Relaxed crystal structures

Pb2TiO4 (Pnma), relaxed in r2SCANh:
{"group": "Pnma", "cell": {"a": 11.819, "b": 7.446, "c": 5.628}, "sites": [["Pb", "4a", 0, 0, 0], ["Pb", "4c", 0.2191, 0.25, 0.4931], ["Ti", "4c", 0.4014, 0.25, 0.9313], ["O", "4c", 0.0415, 0.25, 0.7085], ["O", "4c", 0.4118, 0.25, 0.2544], ["O", "8d", 0.1675, 0.5602, 0.2908]]}

Pb16Ti7SnO32 (Cm), relaxed in r2SCANh:
{"group": "Cm", "cell": {"a": 11.457, "b": 14.362, "c": 13.457, "beta": 115.15}, "sites": [["Pb", "2a", 0, 0, 0], ["Pb", "2a", 0.0081, 0, 0.4991], ["Pb", "2a", 0.4907, 0, 0.0012], ["Pb", "2a", 0.5087, 0, 0.5], ["Pb", "4b", 0.209, 0.2466, 0.9333], ["Pb", "4b", 0.2228, 0.2477, 0.4296], ["Pb", "4b", 0.3645, 0.1229, 0.7098], ["Pb", "4b", 0.3684, 0.3753, 0.7061], ["Pb", "4b", 0.3741, 0.3736, 0.2215], ["Pb", "4b", 0.3761, 0.1267, 0.2216], ["Ti", "2a", 0.1325, 0, 0.8183], ["Ti", "2a", 0.1939, 0, 0.3073], ["Ti", "2a", 0.696, 0, 0.306], ["Ti", "4b", 0.0282, 0.2473, 0.1119], ["Ti", "4b", 0.1016, 0.2535, 0.6223], ["Sn", "2a", 0.6367, 0, 0.8212], ["O", "2a", 0.0176, 0, 0.2683], ["O", "2a", 0.0276, 0, 0.6726], ["O", "2a", 0.2295, 0, 0.185], ["O", "2a", 0.3002, 0, 0.8459], ["O", "2a", 0.5121, 0, 0.6658], ["O", "2a", 0.5183, 0, 0.2621], ["O", "2a", 0.7298, 0, 0.1829], ["O", "2a", 0.8116, 0, 0.8372], ["O", "4b", 0.0663, 0.2485, 0.2571], ["O", "4b", 0.0677, 0.3945, 0.8735], ["O", "4b", 0.0768, 0.1002, 0.8706], ["O", "4b", 0.1108, 0.1564, 0.5428], ["O", "4b", 0.121, 0.3537, 0.5519], ["O", "4b", 0.1712, 0.2453, 0.0876], ["O", "4b", 0.2579, 0.2515, 0.7455], ["O", "4b", 0.2808, 0.099, 0.3829], ["O", "4b", 0.2855, 0.4017, 0.3814], ["O", "4b", 0.4188, 0.1525, 0.0608], ["O", "4b", 0.4208, 0.3529, 0.061], ["O", "4b", 0.4647, 0.2459, 0.6618]]}

Pb16Ti7GeO32 (Cm), relaxed in r2SCANh:
{"group": "Cm", "cell": {"a": 11.362, "b": 14.403, "c": 13.413, "beta": 115}, "sites": [["Pb", "2a", 0, 0, 0], ["Pb", "2a", 0.0013, 0, 0.5096], ["Pb", "2a", 0.4878, 0, 0.4983], ["Pb", "2a", 0.5129, 0, 0.997], ["Pb", "4b", 0.1493, 0.1261, 0.2751], ["Pb", "4b", 0.149, 0.3732, 0.2818], ["Pb", "4b", 0.152, 0.3741, 0.7871], ["Pb", "4b", 0.1614, 0.1205, 0.7967], ["Pb", "4b", 0.2776, 0.2546, 0.5678], ["Pb", "4b", 0.2916, 0.2515, 0.07], ["Ti", "2a", 0.3849, 0, 0.1893], ["Ti", "2a", 0.8128, 0, 0.6818], ["Ti", "2a", 0.884, 0, 0.1954], ["Ti", "4b", 0.4144, 0.2474, 0.3879], ["Ti", "4b", 0.4776, 0.2511, 0.8774], ["Ge", "2a", 0.3098, 0, 0.6828], ["O", "2a", 0.0444, 0, 0.3158], ["O", "2a", 0.2415, 0, 0.2225], ["O", "2a", 0.3548, 0, 0.8264], ["O", "2a", 0.4451, 0, 0.6553], ["O", "2a", 0.537, 0, 0.3172], ["O", "2a", 0.749, 0, 0.2382], ["O", "2a", 0.8425, 0, 0.8258], ["O", "2a", 0.9612, 0, 0.6634], ["O", "4b", 0.0109, 0.2439, 0.7538], ["O", "4b", 0.0648, 0.1528, 0.9582], ["O", "4b", 0.0706, 0.3488, 0.9479], ["O", "4b", 0.0828, 0.2537, 0.4122], ["O", "4b", 0.2009, 0.0956, 0.6343], ["O", "4b", 0.2066, 0.3994, 0.6268], ["O", "4b", 0.3001, 0.2501, 0.8382], ["O", "4b", 0.3063, 0.2536, 0.2426], ["O", "4b", 0.3557, 0.1442, 0.4327], ["O", "4b", 0.3598, 0.3431, 0.4477], ["O", "4b", 0.3946, 0.4023, 0.1174], ["O", "4b", 0.405, 0.0989, 0.1174]]}

Pb2TiO4 (Pmn21), no spin, relaxed in r2SCANh:
{"group": "Pmn2_1", "cell": {"a": 7.175, "b": 12.188, "c": 5.7}, "sites": [["Pb", "2a", 0, 0.0317, 0], ["Pb", "2a", 0, 0.5354, 0.4731], ["Pb", "4b", 0.2467, 0.744, 0.964], ["Ti", "2a", 0, 0.3419, 0.9082], ["Ti", "2a", 0, 0.8531, 0.5447], ["O", "2a", 0, 0.2187, 0.7179], ["O", "2a", 0, 0.3027, 0.2232], ["O", "2a", 0, 0.708, 0.6138], ["O", "2a", 0, 0.8777, 0.233], ["O", "4b", 0.1975, 0.417, 0.8046], ["O", "4b", 0.1997, 0.905, 0.7113]]}

Pb16ThTi7O32 (Cm), relaxed in r2SCANh:
{"group": "Cm", "cell": {"a": 11.143, "b": 15.286, "c": 12.557, "beta": 108.98}, "sites": [["Pb", "2a", 0, 0, 0], ["Pb", "2a", 0.0069, 0, 0.5065], ["Pb", "2a", 0.381, 0, 0.0091], ["Pb", "2a", 0.5103, 0, 0.568], ["Pb", "4b", 0.1991, 0.2293, 0.9452], ["Pb", "4b", 0.216, 0.2705, 0.4609], ["Pb", "4b", 0.3186, 0.3825, 0.7422], ["Pb", "4b", 0.3463, 0.3783, 0.2354], ["Pb", "4b", 0.3504, 0.1351, 0.7428], ["Pb", "4b", 0.3724, 0.1201, 0.2668], ["Th", "2a", 0.6749, 0, 0.9297], ["Ti", "2a", 0.0949, 0, 0.2886], ["Ti", "2a", 0.1348, 0, 0.7933], ["Ti", "2a", 0.6515, 0, 0.3768], ["Ti", "4b", 0.0158, 0.2403, 0.639], ["Ti", "4b", 0.0651, 0.3092, 0.1212], ["O", "2a", 0.1943, 0, 0.6737], ["O", "2a", 0.2374, 0, 0.2404], ["O", "2a", 0.4618, 0, 0.8685], ["O", "2a", 0.4928, 0, 0.267], ["O", "2a", 0.6462, 0, 0.7376], ["O", "2a", 0.7902, 0, 0.3198], ["O", "2a", 0.9418, 0, 0.1657], ["O", "2a", 0.9637, 0, 0.7546], ["O", "4b", 0.0724, 0.0892, 0.3698], ["O", "4b", 0.1, 0.2059, 0.0698], ["O", "4b", 0.1431, 0.4111, 0.4666], ["O", "4b", 0.1438, 0.3903, 0.0585], ["O", "4b", 0.152, 0.3213, 0.2674], ["O", "4b", 0.1816, 0.2326, 0.6477], ["O", "4b", 0.211, 0.0892, 0.8838], ["O", "4b", 0.3359, 0.4071, 0.9256], ["O", "4b", 0.3958, 0.1645, 0.102], ["O", "4b", 0.4129, 0.3346, 0.5381], ["O", "4b", 0.4449, 0.152, 0.603], ["O", "4b", 0.497, 0.2765, 0.777]]}

Pb16HfTi7O32 (Cm), relaxed in r2SCANh:
{"group": "Cm", "cell": {"a": 11.463, "b": 14.363, "c": 13.496, "beta": 114.76}, "sites": [["Pb", "2a", 0, 0, 0], ["Pb", "2a", 0.0064, 0, 0.5141], ["Pb", "2a", 0.491, 0, 0.5218], ["Pb", "2a", 0.5076, 0, 0.014], ["Pb", "4b", 0.2126, 0.2513, 0.4463], ["Pb", "4b", 0.2259, 0.2423, 0.9481], ["Pb", "4b", 0.3401, 0.379, 0.7166], ["Pb", "4b", 0.3444, 0.1279, 0.2321], ["Pb", "4b", 0.3543, 0.1273, 0.731], ["Pb", "4b", 0.3565, 0.3733, 0.235], ["Hf", "2a", 0.6253, 0, 0.3328], ["Ti", "2a", 0.1111, 0, 0.3135], ["Ti", "2a", 0.1863, 0, 0.8291], ["Ti", "2a", 0.6943, 0, 0.8342], ["Ti", "4b", 0.0272, 0.249, 0.64], ["Ti", "4b", 0.087, 0.2582, 0.1271], ["O", "2a", 0.0375, 0, 0.8448], ["O", "2a", 0.1656, 0, 0.6877], ["O", "2a", 0.2462, 0, 0.2725], ["O", "2a", 0.4596, 0, 0.2032], ["O", "2a", 0.5554, 0, 0.8644], ["O", "2a", 0.6495, 0, 0.6888], ["O", "2a", 0.7764, 0, 0.2963], ["O", "2a", 0.9564, 0, 0.1904], ["O", "4b", 0.0955, 0.0979, 0.3887], ["O", "4b", 0.1076, 0.395, 0.4141], ["O", "4b", 0.1434, 0.36, 0.0799], ["O", "4b", 0.147, 0.1593, 0.0737], ["O", "4b", 0.1907, 0.2569, 0.2717], ["O", "4b", 0.2028, 0.249, 0.6766], ["O", "4b", 0.2895, 0.1006, 0.8875], ["O", "4b", 0.3074, 0.4022, 0.8821], ["O", "4b", 0.4195, 0.2394, 0.1003], ["O", "4b", 0.4363, 0.3439, 0.5542], ["O", "4b", 0.4406, 0.1465, 0.5808], ["O", "4b", 0.4938, 0.26, 0.7625]]}

Pb16ZrTi7O32 (Cm), relaxed in r2SCANh:
{"group": "Cm", "cell": {"a": 11.473, "b": 14.377, "c": 13.472, "beta": 115.11}, "sites": [["Pb", "2a", 0, 0, 0], ["Pb", "2a", 0.0102, 0, 0.4927], ["Pb", "2a", 0.4881, 0, 0.0006], ["Pb", "2a", 0.5011, 0, 0.5058], ["Pb", "4b", 0.1209, 0.1259, 0.2728], ["Pb", "4b", 0.1298, 0.3732, 0.2799], ["Pb", "4b", 0.1324, 0.3773, 0.7956], ["Pb", "4b", 0.136, 0.1261, 0.7847], ["Pb", "4b", 0.279, 0.2456, 0.0689], ["Pb", "4b", 0.2921, 0.2489, 0.5641], ["Zr", "2a", 0.8647, 0, 0.6782], ["Ti", "2a", 0.3108, 0, 0.1943], ["Ti", "2a", 0.3691, 0, 0.6817], ["Ti", "2a", 0.8008, 0, 0.1889], ["Ti", "4b", 0.3994, 0.2548, 0.8761], ["Ti", "4b", 0.4731, 0.2498, 0.3862], ["O", "2a", 0.2006, 0, 0.6496], ["O", "2a", 0.2665, 0, 0.3117], ["O", "2a", 0.4696, 0, 0.8279], ["O", "2a", 0.4871, 0, 0.2376], ["O", "2a", 0.6869, 0, 0.6623], ["O", "2a", 0.7739, 0, 0.3153], ["O", "2a", 0.9779, 0, 0.2279], ["O", "2a", 0.991, 0, 0.831], ["O", "4b", 0.0361, 0.2463, 0.8365], ["O", "4b", 0.0774, 0.1468, 0.4307], ["O", "4b", 0.0851, 0.3469, 0.4428], ["O", "4b", 0.2092, 0.4019, 0.1158], ["O", "4b", 0.2263, 0.0985, 0.1159], ["O", "4b", 0.2431, 0.256, 0.7533], ["O", "4b", 0.3303, 0.2484, 0.4104], ["O", "4b", 0.3848, 0.1574, 0.9532], ["O", "4b", 0.386, 0.355, 0.9485], ["O", "4b", 0.4272, 0.3921, 0.6239], ["O", "4b", 0.4289, 0.099, 0.631], ["O", "4b", 0.435, 0.2459, 0.2412]]}

Pb16Ti7SiO32 (Cm), relaxed in r2SCANh:
{"group": "Cm", "cell": {"a": 11.241, "b": 14.629, "c": 13.246, "beta": 114.82}, "sites": [["Pb", "2a", 0, 0, 0], ["Pb", "2a", 0.0053, 0, 0.5008], ["Pb", "2a", 0.4821, 0, 0.5117], ["Pb", "2a", 0.5035, 0, 0.0141], ["Pb", "4b", 0.208, 0.2569, 0.4415], ["Pb", "4b", 0.2199, 0.2407, 0.9441], ["Pb", "4b", 0.3367, 0.3807, 0.7111], ["Pb", "4b", 0.3391, 0.126, 0.2327], ["Pb", "4b", 0.3542, 0.1287, 0.7281], ["Pb", "4b", 0.355, 0.3744, 0.2336], ["Ti", "2a", 0.1844, 0, 0.8243], ["Ti", "2a", 0.6181, 0, 0.3256], ["Ti", "2a", 0.6894, 0, 0.8293], ["Ti", "4b", 0.0216, 0.2508, 0.6289], ["Ti", "4b", 0.0822, 0.2574, 0.1228], ["Si", "2a", 0.1037, 0, 0.3089], ["O", "2a", 0.03, 0, 0.8352], ["O", "2a", 0.1696, 0, 0.6809], ["O", "2a", 0.2263, 0, 0.2732], ["O", "2a", 0.457, 0, 0.2039], ["O", "2a", 0.5462, 0, 0.8578], ["O", "2a", 0.6446, 0, 0.6816], ["O", "2a", 0.7584, 0, 0.2857], ["O", "2a", 0.9642, 0, 0.1927], ["O", "4b", 0.0954, 0.0885, 0.3808], ["O", "4b", 0.1078, 0.4024, 0.4032], ["O", "4b", 0.1359, 0.3546, 0.0689], ["O", "4b", 0.1386, 0.1585, 0.0671], ["O", "4b", 0.1962, 0.2563, 0.2681], ["O", "4b", 0.1999, 0.2504, 0.669], ["O", "4b", 0.2882, 0.098, 0.8884], ["O", "4b", 0.3037, 0.4035, 0.8778], ["O", "4b", 0.4141, 0.2381, 0.1056], ["O", "4b", 0.4251, 0.3346, 0.5316], ["O", "4b", 0.4361, 0.1439, 0.5755], ["O", "4b", 0.4917, 0.2638, 0.7544]]}

Pb16HfTi7O32 (Cm), no spin, relaxed in r2SCANh:
{"group": "Cm", "cell": {"a": 11.463, "b": 14.368, "c": 13.489, "beta": 115.09}, "sites": [["Pb", "2a", 0, 0, 0], ["Pb", "2a", 0.009, 0, 0.4922], ["Pb", "2a", 0.4871, 0, -0.0012], ["Pb", "2a", 0.5024, 0, 0.5063], ["Pb", "4b", 0.121, 0.1259, 0.2721], ["Pb", "4b", 0.129, 0.3732, 0.2793], ["Pb", "4b", 0.1325, 0.3778, 0.795], ["Pb", "4b", 0.1366, 0.1266, 0.7845], ["Pb", "4b", 0.2782, 0.2468, 0.0684], ["Pb", "4b", 0.2911, 0.2503, 0.5633], ["Hf", "2a", 0.8656, 0, 0.679], ["Ti", "2a", 0.31, 0, 0.1939], ["Ti", "2a", 0.3693, 0, 0.6807], ["Ti", "2a", 0.8007, 0, 0.1876], ["Ti", "4b", 0.3995, 0.2541, 0.8755], ["Ti", "4b", 0.4722, 0.2506, 0.3852], ["O", "2a", 0.2005, 0, 0.6482], ["O", "2a", 0.2663, 0, 0.3116], ["O", "2a", 0.4694, 0, 0.8268], ["O", "2a", 0.4866, 0, 0.2374], ["O", "2a", 0.6884, 0, 0.6622], ["O", "2a", 0.7736, 0, 0.3136], ["O", "2a", 0.9775, 0, 0.2254], ["O", "2a", 0.9901, 0, 0.8307], ["O", "4b", 0.037, 0.2467, 0.8368], ["O", "4b", 0.0759, 0.1457, 0.4293], ["O", "4b", 0.085, 0.3459, 0.4421], ["O", "4b", 0.2096, 0.4014, 0.1147], ["O", "4b", 0.2248, 0.0985, 0.1157], ["O", "4b", 0.2433, 0.2567, 0.7527], ["O", "4b", 0.3296, 0.25, 0.4098], ["O", "4b", 0.3822, 0.1552, 0.9495], ["O", "4b", 0.3874, 0.3529, 0.9504], ["O", "4b", 0.4248, 0.3925, 0.6237], ["O", "4b", 0.4303, 0.0989, 0.6308], ["O", "4b", 0.434, 0.2461, 0.2404]]}
